Relaxed point defects in Ag2InGaS4 (I-4)

Each is one defect in a periodic cell, named by the atoms that it adds and removes. Nearby atoms may have rearranged, and its site needn't be the most stable one. Unless it was free, the lattice is the bulk crystal's, which may come from another functional.

One interstitial In atom (Ag12Ga6In7S24, charge +2, atomic moments summing to 0.7 μB), loosely relaxed in r2SCAN:
49
Lattice="2.911 -8.7331 -5.4383 2.911 8.7331 -5.4383 8.7331 -2.911 5.4383" pbc="T T T"
Ag 5.817 -3.059 -8.103
Ga 8.615 -0.147 -8.094
S 4.332 -1.362 -6.874
S 10.135 -1.36 -6.921
S 7.348 1.249 -6.856
S 4.303 4.458 -6.859
S 7.421 -4.591 -6.832
In 5.76 -5.797 -5.483
Ag 8.558 -2.769 -5.547
In 11.599 -0.109 -5.374
In 5.803 -0.014 -5.409
Ag 8.707 2.769 -5.406
In 5.8 5.769 -5.398
Ag 2.898 8.666 -5.393
S 10.714 -3.987 -4.373
S 6.898 -7.574 -4.132
S 4.508 -4.243 -4.046
S 13.113 -1.458 -3.968
S 4.497 1.525 -4.002
S 10.373 1.522 -4.013
S 7.16 4.22 -4.02
S 4.432 7.242 -3.962
S 7.12 -1.525 -3.933
In 9.209 -6.756 -3.534
Ag 8.777 -4.126 -3.02
Ag 2.927 -0.041 -2.762
Ag 3.032 -5.756 -2.669
Ga 5.737 -2.873 -2.7
Ga 11.854 -2.852 -2.701
Ag 8.816 -0.012 -2.722
Ga 5.847 2.864 -2.749
Ag 8.748 5.707 -2.714
S 10.298 -1.684 -1.467
S 10.372 4.176 -1.479
S 10.334 -7.581 -1.396
S 7.082 -4.212 -1.37
S 4.396 -1.609 -1.397
S 1.399 1.479 -1.408
S 7.211 1.534 -1.447
Ag 11.623 -5.832 -0.078
In 8.902 2.777 -0.12
In 8.766 -2.95 0.045
Ag 5.877 -0.098 -0.029
Ag 11.647 -0.044 -0.036
S 10.095 -4.501 1.402
S 7.413 -1.436 1.458
S 10.058 1.267 1.458
Ga 8.821 -5.876 2.699
Ga 8.817 -0.168 2.732

S in place of one Ag atom (Ag11Ga6In6S25, charge +1), loosely relaxed in r2SCAN:
48
Lattice="2.911 -8.7331 -5.4383 2.911 8.7331 -5.4383 8.7331 -2.911 5.4383" pbc="T T T"
Ag 5.775 0.117 -10.707
S 5.116 3.26 -8.424
Ag 5.866 -2.903 -8.177
S 7.357 1.231 -7.06
S 4.11 4.395 -6.971
S 7.385 -4.539 -6.882
S 10.153 -1.38 -6.9
S 4.334 -1.335 -6.833
Ag 8.73 -2.944 -5.457
In 5.948 0.002 -5.477
In 5.87 -5.84 -5.396
Ag 2.95 -2.912 -5.383
Ag 2.892 2.776 -5.286
S 10.245 1.603 -4.063
S 4.557 7.284 -4.105
S 7.189 -7.419 -4.015
S 4.633 -4.22 -4.018
S 10.383 -4.235 -3.994
S 7.239 -1.51 -3.996
S 4.596 1.488 -4.003
S 7.2 4.184 -4.041
S 12.808 -1.382 -3.865
Ga 5.869 -8.815 -2.756
Ag 8.738 -5.824 -2.729
Ga 5.927 -2.889 -2.745
Ag 8.765 0.044 -2.695
Ag 2.903 0.073 -2.694
Ga 5.848 2.887 -2.701
Ag 8.77 5.722 -2.725
Ga 11.605 -2.989 -2.544
S 4.462 -1.627 -1.495
S 10.325 -7.384 -1.426
S 7.228 -4.217 -1.425
S 10.254 -1.601 -1.381
S 1.354 1.601 -1.359
S 7.21 1.597 -1.394
S 10.33 4.235 -1.324
Ag 5.743 -5.9 -0.228
In 8.645 -8.598 -0.117
In 3.061 -2.969 -0.005
In 8.713 -2.912 0.048
Ag 5.836 -0.067 -0.033
In 8.739 2.885 0.048
S 10.064 -4.442 1.461
S 7.421 -1.372 1.475
S 10.071 1.352 1.464
Ga 8.625 -5.738 2.625
Ga 8.751 -0.015 2.749

S in place of one Ga atom (Ag12Ga5In6S25, charge +1), loosely relaxed in r2SCAN:
48
Lattice="2.911 -8.7331 -5.4383 2.911 8.7331 -5.4383 8.7331 -2.911 5.4383" pbc="T T T"
Ag 5.783 -2.894 -8.206
S 7.35 -4.487 -6.891
S 4.263 -1.32 -6.881
S 10.091 -1.293 -6.86
S 7.362 1.325 -6.857
S 4.289 4.497 -6.844
Ag 8.708 -2.909 -5.454
In 5.825 -0.022 -5.465
In 5.782 -5.849 -5.414
Ag 2.956 2.852 -5.412
Ag 8.714 2.933 -5.408
S 7.142 -7.36 -4.015
S 4.509 -4.264 -4.018
S 10.321 -4.276 -4.024
S 7.13 -1.554 -4.013
S 12.96 -1.548 -4.014
S 4.439 1.432 -3.965
S 10.331 1.539 -3.999
S 7.236 4.384 -3.976
S 4.515 7.379 -3.993
Ag 8.766 -0.048 -2.755
Ga 5.825 -8.714 -2.709
Ag 2.91 -5.817 -2.743
Ag 8.735 -5.819 -2.722
Ga 5.829 -2.926 -2.717
Ga 11.645 -2.908 -2.733
Ag 2.848 -0.089 -2.695
S 5.832 2.913 -2.681
Ga 11.647 2.887 -2.699
S 7.195 1.565 -1.46
S 10.272 -7.427 -1.445
S 7.182 -4.24 -1.434
S 4.47 -1.614 -1.431
S 10.288 -1.615 -1.421
S 1.365 1.602 -1.45
S 10.277 4.22 -1.445
In 8.74 -8.728 0.005
Ag 11.634 -5.831 -0.02
In 2.905 -2.89 0.003
In 8.733 -2.936 -0.008
Ag 0.005 -0.007 -0.009
Ag 5.823 0.002 -0.015
In 8.763 2.941 0.015
S 10.024 -4.494 1.42
S 7.45 -1.337 1.39
S 10.056 1.352 1.402
Ag 5.885 -2.812 2.733
Ga 8.736 0.013 2.716

S in place of one Ga atom (Ag12Ga5In6S25, charge +2, atomic moments summing to 0.7 μB), loosely relaxed in r2SCAN:
48
Lattice="2.911 -8.7331 -5.4383 2.911 8.7331 -5.4383 8.7331 -2.911 5.4383" pbc="T T T"
Ag 5.758 -2.872 -8.212
Ga 8.738 -0.016 -8.148
Ag 5.758 2.945 -8.148
S 7.372 1.344 -6.893
S 4.278 -1.299 -6.814
S 10.072 -1.323 -6.829
S 4.257 4.52 -6.814
Ag 8.684 -3.053 -5.526
In 5.932 -0.043 -5.479
In 5.729 -5.885 -5.356
In 11.649 -0.025 -5.415
Ag 3.04 2.837 -5.328
S 7.426 4.423 -4.268
S 7.143 -7.366 -3.986
S 4.485 -4.268 -3.985
S 10.309 -4.272 -3.981
S 7.189 -1.59 -4.034
S 12.976 -1.569 -4.002
S 10.318 1.522 -3.982
S 4.536 7.343 -4.002
S 4.598 1.527 -3.782
Ag 8.839 -0.138 -2.796
Ag 8.727 -5.809 -2.703
Ga 5.81 -2.896 -2.74
Ga 11.662 -2.898 -2.703
Ag 2.753 -0.021 -2.658
Ga 11.618 2.897 -2.682
S 5.825 2.801 -2.639
S 7.22 -4.177 -1.465
S 4.461 -1.524 -1.528
S 7.063 1.57 -1.497
S 4.368 4.136 -1.463
S 10.211 4.259 -1.498
S 10.24 -7.407 -1.415
S 1.303 1.616 -1.419
S 10.347 -1.596 -1.338
Ag 5.956 -5.829 -0.093
In 2.961 -2.856 -0.067
Ag 11.633 -5.838 -0.001
In 8.74 -2.911 0.036
Ag 5.775 -0.033 0.017
In 8.768 2.997 0.019
Ag 11.634 5.75 -0.002
S 10.015 -4.496 1.436
S 7.438 -1.306 1.403
S 10.031 1.359 1.388
Ag 5.757 -2.754 2.602
Ga 8.705 0.051 2.739

S in place of one In atom (Ag12Ga6In5S25, charge +1), loosely relaxed in r2SCAN:
48
Lattice="2.911 -8.7331 -5.4383 2.911 8.7331 -5.4383 8.7331 -2.911 5.4383" pbc="T T T"
Ga 8.7 0.016 -8.113
Ag 5.745 -2.846 -8.047
S 7.33 1.39 -6.903
S 10.066 -1.313 -6.839
S 4.285 -1.214 -6.775
S 4.283 4.516 -6.841
In 5.832 -5.86 -5.423
Ag 8.674 -2.942 -5.413
In 11.646 -0.014 -5.437
In 5.801 5.86 -5.409
S 5.698 0.097 -5.322
S 4.595 1.41 -4.173
S 7.134 -7.384 -3.98
S 4.518 -4.284 -4.038
S 10.353 -4.292 -4.008
S 7.107 -1.579 -3.979
S 12.978 -1.554 -4.018
S 10.347 1.527 -3.989
S 7.176 4.281 -4.048
S 4.482 7.371 -3.962
Ag 8.743 -0.086 -2.811
Ag 2.915 -0.008 -2.776
Ag 2.902 -5.787 -2.729
Ag 8.752 -5.84 -2.735
Ga 5.804 -2.939 -2.699
Ga 11.639 -2.876 -2.736
Ga 11.648 2.903 -2.708
Ga 5.955 2.952 -2.697
S 1.412 1.577 -1.475
S 4.442 4.155 -1.501
S 10.296 -7.44 -1.423
S 7.186 -4.25 -1.437
S 4.437 -1.6 -1.44
S 10.252 -1.62 -1.427
S 7.213 1.554 -1.447
S 10.276 4.226 -1.447
Ag 5.864 -5.908 -0.06
Ag 11.666 -5.809 -0.046
In 8.702 -2.938 0.012
Ag 0.035 -0.007 -0.032
Ag 5.796 -0.004 -0.002
Ag 11.586 0.003 -0.049
In 8.758 2.903 -0.015
S 10.041 -4.48 1.416
S 7.431 -1.349 1.423
S 10.08 1.394 1.467
Ag 5.813 -2.871 2.73
Ga 8.747 -0.005 2.721

S in place of one In atom (Ag12Ga6In5S25, charge +2, atomic moments summing to 0.7 μB), loosely relaxed in r2SCAN:
48
Lattice="2.911 -8.7331 -5.4383 2.911 8.7331 -5.4383 8.7331 -2.911 5.4383" pbc="T T T"
Ag 5.76 -2.704 -8.015
S 7.421 1.408 -7.034
S 4.284 4.493 -6.874
S 10.087 -1.338 -6.847
S 4.276 -1.07 -6.544
In 5.881 -5.89 -5.461
Ag 2.921 -2.995 -5.384
Ag 8.726 -3.012 -5.444
In 11.639 -0.017 -5.435
S 5.531 0.117 -5.385
S 4.437 1.383 -4.182
S 7.146 -1.654 -4.051
S 7.185 4.234 -4.099
S 7.215 -7.4 -4.03
S 4.575 -4.313 -4.045
S 13 -1.546 -3.99
S 10.308 1.496 -3.984
S 4.514 7.363 -3.996
S 10.38 -4.279 -3.933
Ag 8.601 -0.083 -2.81
Ga 5.864 -8.74 -2.739
Ag 2.96 -5.763 -2.721
Ag 8.744 -5.831 -2.736
Ga 5.861 -2.95 -2.713
Ga 11.58 -2.756 -2.719
Ag 2.878 -0.052 -2.715
Ga 5.941 2.945 -2.733
Ga 11.613 2.883 -2.716
Ag 8.71 5.829 -2.722
S 4.467 -1.618 -1.466
S 1.397 1.567 -1.455
S 4.44 4.166 -1.545
S 10.29 -7.435 -1.41
S 7.211 -4.271 -1.414
S 10.196 -1.543 -1.402
S 7.203 1.581 -1.436
S 10.272 4.227 -1.446
Ag 5.88 -5.949 -0.116
In 2.907 -2.902 -0.005
In 8.705 -2.933 0.044
Ag 5.855 -0.05 -0.038
Ag 0.015 -0.015 -0.021
Ag 11.539 0.098 -0.024
In 8.766 2.919 0.005
S 10.039 -4.502 1.424
S 7.435 -1.352 1.447
S 10.084 1.463 1.543
Ga 8.751 0.005 2.735

Ag in place of one S atom (Ag13Ga6In6S23, charge +1), relaxed in r2SCAN:
48
Lattice="2.911 -8.7331 -5.4383 2.911 8.7331 -5.4383 8.7331 -2.911 5.4383" pbc="T T T"
Ag 5.841 -2.939 -8.18
Ga 8.719 0.02 -8.147
S 4.328 -1.341 -6.855
S 10.085 -1.306 -6.875
S 7.365 1.349 -6.869
S 4.266 4.494 -6.87
S 7.398 -4.408 -6.761
In 5.782 0.091 -5.464
In 5.82 -5.792 -5.421
In 5.759 5.822 -5.42
Ag 8.707 -2.702 -5.235
S 10.368 -4.282 -4.11
S 10.365 1.581 -4.083
S 7.141 -7.309 -3.958
S 4.545 -4.219 -3.995
S 12.99 -1.544 -4.028
S 7.155 4.335 -3.984
S 4.493 7.406 -4.014
S 4.528 1.622 -3.929
S 7.07 -1.319 -3.818
Ag 9.204 -0.3 -2.987
Ag 2.912 -5.783 -2.753
Ag 8.806 -5.739 -2.755
Ga 11.724 -2.999 -2.792
Ga 5.816 -2.886 -2.657
Ag 2.873 0.079 -2.72
Ga 11.636 2.918 -2.701
Ga 5.8 3.072 -2.677
Ag 6.995 0.989 -1.757
S 10.283 -7.397 -1.459
S 10.196 4.147 -1.451
S 7.203 -4.203 -1.432
S 10.421 -1.707 -1.375
S 4.396 -1.582 -1.423
S 1.354 1.643 -1.396
In 8.497 2.718 -0.238
Ag 11.584 5.757 -0.079
In 8.778 -8.747 -0.047
Ag 5.792 -5.769 -0.005
Ag 11.631 -5.821 -0.003
In 8.788 -2.964 -0.004
Ag 11.612 0.05 0.056
Ag 5.574 -0.337 0.365
S 7.536 -1.346 1.406
S 10.001 1.445 1.384
S 10.073 -4.462 1.474
Ag 5.893 -2.826 2.693
Ga 8.793 0.071 2.72

Ag in place of one S atom (Ag13Ga6In6S23, charge +3), loosely relaxed in r2SCAN:
48
Lattice="2.911 -8.7331 -5.4383 2.911 8.7331 -5.4383 8.7331 -2.911 5.4383" pbc="T T T"
Ag 5.721 -2.907 -8.191
S 4.257 -1.296 -6.852
S 10.018 -1.329 -6.879
S 7.306 1.321 -6.91
S 7.293 -4.461 -6.786
S 4.284 4.489 -6.85
Ag 2.966 -2.984 -5.476
In 5.869 -0.039 -5.464
In 5.75 -5.877 -5.399
Ag 8.781 -2.929 -5.363
Ag 3.194 2.775 -5.384
Ag 14.396 -3.018 -5.314
S 10.375 1.568 -4.097
S 6.936 4.287 -4.113
S 7.142 -7.352 -3.981
S 4.532 -4.264 -3.986
S 7.164 -1.535 -3.99
S 12.919 -1.52 -3.973
S 4.488 7.338 -3.999
S 10.394 -4.264 -3.939
S 4.5 1.321 -3.835
Ag 9.027 -0.225 -3.061
Ga 5.208 3.273 -3.13
Ag 2.899 -5.783 -2.78
Ag 8.471 2.772 -2.802
Ga 5.79 -8.702 -2.727
Ag 8.734 -5.798 -2.718
Ga 5.856 -2.919 -2.719
Ga 11.612 -2.823 -2.614
Ag 2.681 -0.028 -2.591
S 10.261 -7.409 -1.453
S 4.503 -1.515 -1.512
S 10.205 4.14 -1.535
S 7.236 -4.194 -1.44
S 10.299 -1.526 -1.323
S 1.25 1.54 -1.298
Ag 5.766 -5.765 -0.222
In 2.867 -2.72 -0.187
In 8.753 -8.81 -0.102
In 8.779 -2.943 0.023
Ag 5.546 -0.424 0.432
In 9.45 3.322 0.663
S 10.109 -4.515 1.396
S 10.159 1.152 1.429
S 7.497 -1.425 1.481
Ag 5.676 -2.793 2.58
Ga 8.836 -5.872 2.675
Ga 8.722 -0.022 2.805

Ag in place of one S atom (Ag13Ga6In6S23, charge -1), relaxed in r2SCAN:
48
Lattice="2.911 -8.7331 -5.4383 2.911 8.7331 -5.4383 8.7331 -2.911 5.4383" pbc="T T T"
Ag 5.78 2.933 -8.067
Ag 6.148 -2.872 -7.999
S 4.348 -1.347 -6.891
S 10.126 -1.281 -6.913
S 7.433 1.373 -6.837
S 4.3 4.657 -6.848
Ag 8.854 -2.953 -5.485
In 5.739 0.141 -5.487
In 5.795 -5.784 -5.422
Ag 14.394 -2.94 -5.447
In 11.6 0 -5.395
Ag 8.681 3.005 -5.263
S 6.963 -1.653 -4.235
S 4.221 1.603 -4.245
S 7.203 -7.369 -4.105
S 4.452 -4.267 -3.954
S 10.367 -4.281 -3.981
S 6.997 4.368 -3.983
S 4.516 7.488 -4.018
S 12.931 -1.503 -3.937
S 10.271 1.519 -3.872
Ag 8.958 -0.995 -3.108
Ag 8.725 -5.804 -2.752
Ga 5.763 2.582 -2.795
Ga 5.871 -8.656 -2.749
Ga 11.673 -2.978 -2.695
Ga 5.767 -2.877 -2.688
Ag 2.944 -0.005 -2.716
Ga 11.578 3.017 -2.63
Ag 8.017 1.554 -2.493
S 7.164 -4.185 -1.417
S 4.627 -1.401 -1.371
S 1.331 1.557 -1.357
S 4.562 4.066 -1.391
S 10.135 4.194 -1.373
S 10.238 -7.414 -1.35
S 10.407 -1.625 -1.297
Ag 6.345 0.681 -0.469
Ag 11.63 -5.749 0.015
In 8.674 -2.842 0.04
In 2.992 -2.741 -0.01
Ag 11.45 0.391 0.031
In 8.544 2.52 0.063
S 7.385 -1.163 1.339
S 9.974 -4.415 1.449
S 10.122 1.497 1.802
Ag 5.928 -2.902 2.557
Ga 8.755 0.011 2.8

Ag in place of one S atom (Ag13Ga6In6S23, charge +2, atomic moments summing to 0.7 μB), loosely relaxed in r2SCAN:
48
Lattice="2.911 -8.7331 -5.4383 2.911 8.7331 -5.4383 8.7331 -2.911 5.4383" pbc="T T T"
Ag 5.843 -2.963 -8.056
S 10.031 -1.347 -6.904
S 7.315 1.33 -6.923
S 4.242 4.508 -6.885
S 4.268 -1.283 -6.831
S 7.384 -4.505 -6.708
Ag 2.992 -3.011 -5.512
In 5.863 -0.005 -5.468
In 5.751 -5.892 -5.408
Ag 14.362 -3.047 -5.386
Ag 8.845 -2.874 -5.293
Ag 3.208 2.87 -5.255
S 6.899 4.269 -4.157
S 10.359 1.521 -4.129
S 7.153 -7.352 -3.978
S 4.531 -4.283 -3.986
S 7.148 -1.518 -3.996
S 12.91 -1.534 -3.967
S 4.503 7.35 -4.008
S 10.37 -4.256 -3.888
S 4.519 1.303 -3.793
Ga 5.09 3.353 -3.207
Ag 9.046 -0.284 -3.034
Ag 2.862 -5.779 -2.78
Ag 8.388 2.682 -2.824
Ga 5.798 -8.711 -2.738
Ag 8.74 -5.802 -2.7
Ga 5.846 -2.914 -2.734
Ga 11.585 -2.826 -2.594
Ag 2.635 -0.036 -2.637
S 10.12 4.111 -1.673
S 10.262 -7.439 -1.457
S 4.473 -1.517 -1.545
S 7.228 -4.168 -1.442
S 10.351 -1.481 -1.264
S 1.239 1.513 -1.284
Ag 5.831 -5.802 -0.213
In 2.849 -2.732 -0.201
In 8.761 -8.836 -0.109
In 8.781 -2.913 0.015
Ag 5.526 -0.421 0.386
In 9.675 3.534 0.811
S 10.102 -4.537 1.336
S 7.472 -1.418 1.457
S 10.138 1.167 1.492
Ga 8.781 -5.845 2.627
Ag 5.671 -2.829 2.552
Ga 8.733 -0.041 2.784

Ag in place of one Ga atom (Ag13Ga5In6S24, charge -2), relaxed in r2SCAN:
48
Lattice="2.911 -8.7331 -5.4383 2.911 8.7331 -5.4383 8.7331 -2.911 5.4383" pbc="T T T"
Ag 5.931 -2.917 -8.098
Ga 8.717 -0.012 -8.149
Ag 5.772 2.869 -8.061
S 4.266 -1.37 -6.941
S 10.109 -1.305 -6.86
S 4.261 4.572 -6.866
S 7.348 1.252 -6.843
S 7.31 -4.429 -6.703
In 5.811 -5.724 -5.384
Ag 2.937 -2.914 -5.434
Ag 8.731 -2.866 -5.391
In 5.703 -0.008 -5.434
S 10.368 -4.308 -4.063
S 4.346 1.469 -4.148
S 7.265 4.371 -4.133
S 7.093 -7.359 -3.978
S 12.954 -1.554 -4.006
S 7.091 -1.5 -4.006
S 10.337 1.546 -4.046
S 4.535 7.362 -4.03
S 4.435 -4.269 -3.897
Ag 8.763 -5.834 -2.776
Ga 11.64 -2.965 -2.751
Ag 2.837 0.01 -2.817
Ga 5.794 -2.85 -2.717
Ag 8.764 0.005 -2.712
Ag 5.842 2.865 -2.73
Ga 11.613 2.92 -2.725
S 7.215 -4.185 -1.503
S 10.27 -1.652 -1.495
S 4.443 -1.509 -1.468
S 10.297 -7.435 -1.437
S 1.383 1.606 -1.358
S 10.251 4.202 -1.425
S 7.303 1.434 -1.305
Ag 5.839 -5.811 -0.082
Ag 11.598 0.013 -0.085
In 8.748 -8.735 -0.007
In 3 -2.901 -0.013
In 8.722 -2.897 -0.026
In 8.761 2.786 0.005
Ag 11.635 5.788 -0.014
Ag 5.815 -0.013 0.073
S 9.999 -4.478 1.392
S 7.492 -1.374 1.478
S 10.134 1.361 1.506
Ag 5.813 -2.889 2.664
Ga 8.811 -0.005 2.748

Ag in place of one Ga atom (Ag13Ga5In6S24, charge -1, atomic moments summing to 0.8 μB), relaxed in r2SCAN:
48
Lattice="2.911 -8.7331 -5.4383 2.911 8.7331 -5.4383 8.7331 -2.911 5.4383" pbc="T T T"
Ga 8.723 -0.002 -8.154
Ag 5.895 -2.924 -8.097
Ag 5.772 2.87 -8.077
S 4.256 -1.363 -6.933
S 10.112 -1.302 -6.869
S 7.353 1.265 -6.841
S 4.264 4.547 -6.845
S 7.314 -4.405 -6.724
In 5.802 -5.732 -5.409
Ag 2.932 -2.912 -5.428
Ag 8.734 -2.84 -5.382
In 5.723 -0.02 -5.45
S 10.345 -4.31 -4.056
S 4.352 1.446 -4.115
S 7.286 4.371 -4.085
S 7.097 -7.356 -4.006
S 12.955 -1.559 -4.012
S 7.089 -1.507 -4
S 10.339 1.54 -4.039
S 4.524 7.363 -4.013
S 4.442 -4.277 -3.914
Ag 8.743 -5.839 -2.762
Ga 11.64 -2.962 -2.762
Ag 2.864 -0.025 -2.783
Ga 5.793 -2.871 -2.72
Ag 8.781 -0.013 -2.723
Ag 5.823 2.879 -2.744
Ga 11.618 2.905 -2.712
S 7.201 -4.196 -1.483
S 10.276 -1.655 -1.473
S 10.295 -7.425 -1.439
S 4.447 -1.541 -1.443
S 7.301 1.454 -1.365
S 1.383 1.604 -1.389
S 10.258 4.214 -1.433
Ag 5.837 -5.806 -0.065
Ag 11.596 -0.016 -0.056
In 8.753 -8.737 -0.01
In 2.974 -2.909 0.017
In 8.724 -2.915 -0.015
Ag 5.837 0.004 0.045
In 8.755 2.828 -0.01
Ag 11.65 5.791 -0.014
S 10.004 -4.483 1.413
S 7.48 -1.34 1.44
S 10.116 1.37 1.478
Ag 5.848 -2.859 2.662
Ga 8.797 0.009 2.743

Ag in place of one In atom (Ag13Ga6In5S24, charge -2), relaxed in r2SCAN:
48
Lattice="2.911 -8.7331 -5.4383 2.911 8.7331 -5.4383 8.7331 -2.911 5.4383" pbc="T T T"
Ag 5.816 -0.005 -10.844
Ag 5.806 -2.872 -8.166
Ag 5.855 2.87 -8.151
S 7.357 -4.465 -6.857
S 4.25 -1.346 -6.919
S 10.097 -1.294 -6.913
S 7.385 1.302 -6.916
S 4.282 4.504 -6.87
Ag 5.806 -0.023 -5.468
Ag 8.679 2.835 -5.457
In 5.82 -5.779 -5.442
Ag 8.666 -2.818 -5.411
In 11.613 -0.027 -5.435
Ag 2.976 2.889 -5.38
S 7.176 -7.36 -4.088
S 10.293 -4.256 -4.066
S 4.524 -4.26 -3.994
S 12.921 -1.549 -4.002
S 4.507 1.54 -3.97
S 10.337 1.536 -3.987
S 7.122 4.256 -3.987
S 4.557 7.371 -4.027
S 7.132 -1.536 -3.947
Ga 5.821 -8.644 -2.734
Ag 8.726 -5.804 -2.743
Ga 11.651 -2.991 -2.702
Ga 5.913 -2.911 -2.728
Ag 8.731 -0.053 -2.721
Ag 2.943 0.027 -2.728
Ga 5.734 2.894 -2.73
Ga 11.653 2.901 -2.71
Ag 8.721 5.804 -2.726
S 7.19 1.624 -1.454
S 10.248 -7.44 -1.429
S 7.198 -4.262 -1.365
S 4.463 -1.651 -1.437
S 10.314 -1.616 -1.413
S 1.344 1.62 -1.41
S 10.278 4.202 -1.417
Ag 5.858 -0.035 -0.066
Ag 11.659 -5.798 -0.042
In 2.934 -2.931 0.004
In 8.769 -2.921 -0.011
In 8.696 2.906 0.006
S 7.434 -1.388 1.431
S 10.017 1.353 1.412
S 10.055 -4.459 1.46
Ga 8.723 0.003 2.721

Ag in place of one In atom (Ag13Ga6In5S24, charge -1, atomic moments summing to 0.8 μB), relaxed in r2SCAN:
48
Lattice="2.911 -8.7331 -5.4383 2.911 8.7331 -5.4383 8.7331 -2.911 5.4383" pbc="T T T"
Ag 5.819 -0.003 -10.847
Ag 5.78 -2.859 -8.145
Ag 5.875 2.861 -8.138
S 7.359 -4.47 -6.872
S 4.234 -1.321 -6.902
S 10.085 -1.297 -6.902
S 7.397 1.288 -6.9
S 4.277 4.481 -6.865
Ag 8.72 2.845 -5.491
In 5.827 -5.793 -5.445
Ag 8.65 -2.808 -5.401
Ag 5.803 -0.015 -5.448
In 11.623 -0.021 -5.445
Ag 2.954 2.858 -5.375
In 5.831 5.794 -5.43
S 7.173 -7.363 -4.076
S 10.279 -4.26 -4.075
S 4.52 -4.269 -3.998
S 12.931 -1.541 -4.004
S 4.518 1.525 -3.964
S 10.335 1.543 -3.999
S 7.141 4.251 -4.005
S 4.537 7.358 -4.021
S 7.12 -1.495 -3.942
Ga 5.819 -8.667 -2.751
Ag 8.731 -5.815 -2.737
Ga 11.648 -2.982 -2.738
Ga 5.858 -2.893 -2.722
Ag 8.762 -0.051 -2.711
Ag 2.927 0.033 -2.718
Ga 5.778 2.903 -2.725
Ga 11.655 2.899 -2.707
Ag 8.715 5.812 -2.723
S 7.199 1.607 -1.451
S 10.259 -7.438 -1.434
S 7.197 -4.232 -1.409
S 4.441 -1.63 -1.427
S 10.307 -1.627 -1.426
S 1.351 1.614 -1.413
S 10.283 4.21 -1.423
Ag 5.854 -0.031 -0.051
Ag 11.664 -5.807 -0.04
In 8.757 -2.927 0.003
In 8.712 2.909 -0.005
S 7.432 -1.384 1.433
S 10.036 1.36 1.422
S 10.057 -4.468 1.452
Ga 8.728 0 2.721

Ga in place of one S atom (Ag12Ga7In6S23, charge +1), relaxed in r2SCAN:
48
Lattice="2.911 -8.7331 -5.4383 2.911 8.7331 -5.4383 8.7331 -2.911 5.4383" pbc="T T T"
Ag 6.072 -2.835 -7.976
S 4.277 -1.348 -6.899
S 10.123 -1.313 -6.884
S 7.406 1.334 -6.88
S 4.272 4.537 -6.89
In 5.769 0.055 -5.538
In 5.819 -5.824 -5.441
Ag 14.486 -2.941 -5.406
Ag 8.697 -2.845 -5.412
In 11.633 0.012 -5.427
In 5.802 5.815 -5.425
S 4.278 1.549 -4.262
S 10.384 -4.251 -4.086
S 7.202 -7.316 -3.994
S 4.533 -4.25 -4.025
S 7.079 -1.454 -4.007
S 12.964 -1.496 -3.982
S 10.286 1.591 -4.001
S 7.067 4.256 -3.963
S 4.55 7.417 -4.015
Ag 8.87 -0.156 -2.925
Ga 5.632 2.751 -2.92
Ga 11.675 -2.935 -2.765
Ag 2.9 0.026 -2.753
Ga 5.87 -8.708 -2.716
Ag 2.937 -5.789 -2.722
Ag 8.829 -5.728 -2.744
Ga 5.829 -2.906 -2.719
Ga 11.619 2.958 -2.684
S 4.437 -1.584 -1.461
Ga 7.15 1.416 -1.485
S 10.26 -7.42 -1.422
S 7.19 -4.208 -1.446
S 10.293 -1.63 -1.448
S 1.363 1.549 -1.369
S 4.569 4.113 -1.382
S 10.225 4.195 -1.39
Ag 11.428 0.19 -0.094
Ag 11.626 -5.823 -0.006
Ag 5.771 -5.733 0.004
In 8.757 -2.938 -0.022
In 8.82 2.715 0.124
Ag 5.701 -0.22 0.191
S 10.029 -4.463 1.435
S 7.516 -1.322 1.418
S 10.214 1.421 1.705
Ag 5.883 -2.912 2.671
Ga 8.802 0.025 2.809

Ga in place of one S atom (Ag12Ga7In6S23, charge +3), loosely relaxed in r2SCAN:
48
Lattice="2.911 -8.7331 -5.4383 2.911 8.7331 -5.4383 8.7331 -2.911 5.4383" pbc="T T T"
Ag 5.788 -2.85 -8.244
S 4.296 -1.297 -6.852
S 10.061 -1.235 -6.877
S 7.361 1.412 -6.941
S 7.36 -4.402 -6.802
S 4.241 4.527 -6.808
In 5.927 0.004 -5.567
In 5.78 -5.843 -5.473
Ag 14.348 -3.029 -5.418
Ag 2.962 -2.931 -5.45
Ag 8.89 -2.877 -5.381
Ag 3.266 2.82 -5.231
S 7.174 -7.328 -4.054
S 7.087 4.342 -4.126
S 4.538 -4.28 -4.023
S 7.162 -1.49 -3.972
S 12.936 -1.498 -3.983
S 10.284 1.561 -4.03
S 4.51 7.429 -4.045
S 10.4 -4.243 -3.895
S 4.697 1.338 -3.743
Ga 5.32 3.416 -3.178
Ag 9.126 -0.301 -2.905
Ga 5.818 -8.656 -2.751
Ag 2.849 -5.72 -2.762
Ag 8.704 -5.802 -2.712
Ga 5.851 -2.967 -2.745
Ag 2.646 0.023 -2.682
Ga 11.611 2.874 -2.702
Ga 11.663 -2.809 -2.613
Ga 6.79 0.54 -1.923
S 4.458 -1.544 -1.587
S 10.127 4.22 -1.577
S 10.268 -7.362 -1.445
S 7.226 -4.186 -1.429
S 1.257 1.577 -1.341
S 10.396 -1.556 -1.202
Ag 5.851 -5.8 -0.069
In 2.899 -2.764 -0.11
In 8.746 -8.693 -0.027
In 8.77 -2.961 0.06
Ag 5.629 -0.326 0.255
In 9.387 3.337 0.543
S 10.046 -4.555 1.431
S 10.145 1.222 1.434
S 7.475 -1.383 1.463
Ag 5.683 -2.778 2.626
Ga 8.71 0.026 2.793
